Relaxed structures: Fm-3m NbN(100) on Pnma GaO2H(100)

4 cells of NbN(100) on 3 of GaO2H(100), with [001] along [001]; the film is strained by +1.7% and +1.1% in the plane and −0.2% along its normal. The learned potential PET-MAD placed the film on the substrate, for up to three pairs of terminations. DFT then relaxed up to 6 Å on each side of the interface, with the rest of the substrate held and the rest of the film rigid, and the same atoms of each slab alone.

The interface (24 Ga, 24 H, 24 N, 24 Nb and 48 O atoms), relaxed in r2SCAN+rVV10:
144
Lattice="0 4.4792 0 -8.9039 0 0 0 0 44.8" pbc="T T F"
O -8.161 0.598 6.503
O -5.193 0.598 6.503
O -2.225 0.598 6.503
H -8.161 1.562 6.671
H -5.193 1.562 6.671
H -2.225 1.562 6.671
Ga -6.679 4.251 7.497
Ga -3.711 4.251 7.497
Ga -0.743 4.251 7.497
O -8.163 3.043 7.877
O -5.195 3.043 7.877
O -2.227 3.043 7.877
O -6.68 0.855 9.053
O -3.712 0.855 9.053
O -0.744 0.855 9.053
Ga -8.164 1.997 9.497
Ga -5.196 1.997 9.497
Ga -2.228 1.997 9.497
H -6.679 4.064 10.029
H -3.711 4.064 10.029
H -0.743 4.064 10.029
O -6.677 3.116 10.355
O -3.709 3.116 10.355
O -0.742 3.116 10.355
O -8.162 1.352 11.458
O -5.194 1.352 11.458
O -2.226 1.352 11.458
H -8.162 0.406 11.805
H -5.194 0.406 11.805
H -2.226 0.406 11.805
Ga -6.678 2.479 12.307
Ga -3.71 2.479 12.307
Ga -0.742 2.479 12.307
O -8.162 3.614 12.799
O -5.194 3.614 12.799
O -2.226 3.614 12.799
O -6.678 1.375 13.902
O -3.71 1.375 13.902
O -0.742 1.375 13.902
Ga -8.162 0.24 14.393
Ga -5.194 0.24 14.393
Ga -2.226 0.24 14.393
H -6.678 2.646 14.896
H -3.71 2.646 14.896
H -0.742 2.646 14.896
O -6.678 3.592 15.243
O -3.71 3.592 15.243
O -0.742 3.592 15.243
O -8.162 0.887 16.339
O -5.194 0.887 16.339
O -2.226 0.887 16.339
H -8.162 1.833 16.686
H -5.194 1.833 16.686
H -2.226 1.833 16.686
Ga -6.678 4.239 17.189
Ga -3.71 4.239 17.189
Ga -0.742 4.239 17.189
O -8.162 3.105 17.68
O -5.194 3.105 17.68
O -2.226 3.105 17.68
O -6.678 0.865 18.783
O -3.71 0.865 18.783
O -0.742 0.865 18.783
Ga -8.162 2 19.274
Ga -5.194 2 19.274
Ga -2.226 2 19.274
H -6.678 4.073 19.777
H -3.71 4.073 19.777
H -0.742 4.073 19.777
O -6.678 3.127 20.124
O -3.71 3.127 20.124
O -0.742 3.127 20.124
O -5.232 1.356 21.18
O -2.188 1.354 21.176
O -8.162 1.358 21.291
H -5.211 0.412 21.491
H -2.208 0.408 21.479
H -8.162 0.442 21.701
Ga -3.713 2.466 22.01
Ga -6.704 2.489 22.119
Ga -0.716 2.487 22.114
O -5.191 3.585 22.527
O -2.232 3.583 22.512
O -8.163 3.591 22.762
O -3.713 1.349 23.484
O -6.623 1.33 23.701
O -0.802 1.327 23.696
Ga -5.166 0.22 24.037
Ga -2.265 0.217 24.016
Ga -8.161 0.389 24.468
H -1.163 2.527 24.674
H -6.291 2.552 24.706
O -5.941 3.313 25.246
O -1.481 3.313 25.203
O -3.716 4.475 25.359
H -3.737 3.539 25.642
N -1.441 0.83 27.17
N -8.152 2.937 27.173
Nb -8.214 0.677 27.29
Nb -1.374 3.095 27.3
N -5.922 0.782 27.378
N -3.648 2.935 27.432
Nb -6.056 2.994 27.363
Nb -3.535 0.667 27.47
Nb -1.504 0.657 29.394
Nb -8.04 2.921 29.403
N -8.2 0.689 29.495
N -1.37 2.89 29.475
N -5.802 3.109 29.475
N -3.753 0.843 29.553
Nb -6.031 0.894 29.559
Nb -3.566 3.076 29.58
Nb -3.53 0.54 31.649
N -1.347 0.867 31.634
Nb -6.018 2.816 31.593
N -8.211 3.099 31.644
N -5.772 0.588 31.706
Nb -7.993 0.852 31.693
N -3.796 2.805 31.722
Nb -1.576 3.108 31.66
N -8.132 0.695 33.828
Nb -5.906 0.695 33.828
N -3.68 0.695 33.828
Nb -1.454 0.695 33.828
Nb -8.132 2.934 33.828
N -5.906 2.934 33.828
Nb -3.68 2.934 33.828
N -1.454 2.934 33.828
N -5.9 0.704 35.984
N -1.448 0.704 35.984
N -8.126 2.944 35.984
N -3.674 2.944 35.984
Nb -8.125 0.704 36.152
Nb -3.673 0.704 36.152
Nb -5.899 2.944 36.152
Nb -1.447 2.944 36.152
Nb -5.9 0.7 38.073
Nb -1.448 0.7 38.073
Nb -8.126 2.939 38.073
Nb -3.674 2.939 38.073
N -8.124 0.701 38.343
N -3.672 0.701 38.343
N -5.898 2.94 38.343
N -1.446 2.94 38.343

The strained slab of Fm-3m NbN(100) alone (24 N and 24 Nb atoms), relaxed in r2SCAN+rVV10:
48
Lattice="0 4.4792 0 -8.9039 0 0 0 0 25.6" pbc="T T F"
N -6.066 0.748 7.187
N -1.613 0.748 7.184
N -8.311 2.966 7.184
N -3.86 2.966 7.182
Nb -8.277 0.69 7.487
Nb -3.823 0.69 7.487
Nb -6.103 3.02 7.488
Nb -1.653 3.021 7.488
Nb -6.158 0.625 9.482
Nb -1.705 0.627 9.48
N -8.385 0.858 9.518
N -3.933 0.855 9.519
N -5.973 2.857 9.52
N -1.521 2.859 9.52
Nb -8.201 3.089 9.477
Nb -3.75 3.087 9.476
Nb -8.185 0.616 11.69
Nb -3.732 0.615 11.691
N -5.971 0.849 11.665
N -1.519 0.85 11.664
N -8.383 2.871 11.662
N -3.932 2.87 11.661
Nb -6.172 3.102 11.692
Nb -1.721 3.104 11.693
N -8.291 0.733 13.842
Nb -6.065 0.733 13.842
N -3.839 0.733 13.842
Nb -1.613 0.733 13.842
Nb -8.291 2.972 13.842
N -6.065 2.972 13.842
Nb -3.839 2.972 13.842
N -1.613 2.972 13.842
N -6.058 0.742 15.998
N -1.606 0.742 15.998
N -8.284 2.982 15.998
N -3.832 2.982 15.998
Nb -8.283 0.742 16.166
Nb -3.832 0.742 16.166
Nb -6.057 2.982 16.166
Nb -1.605 2.982 16.166
Nb -6.058 0.738 18.087
Nb -1.606 0.738 18.087
Nb -8.284 2.977 18.087
Nb -3.832 2.977 18.087
N -8.282 0.739 18.356
N -3.83 0.739 18.356
N -6.056 2.978 18.356
N -1.605 2.978 18.356
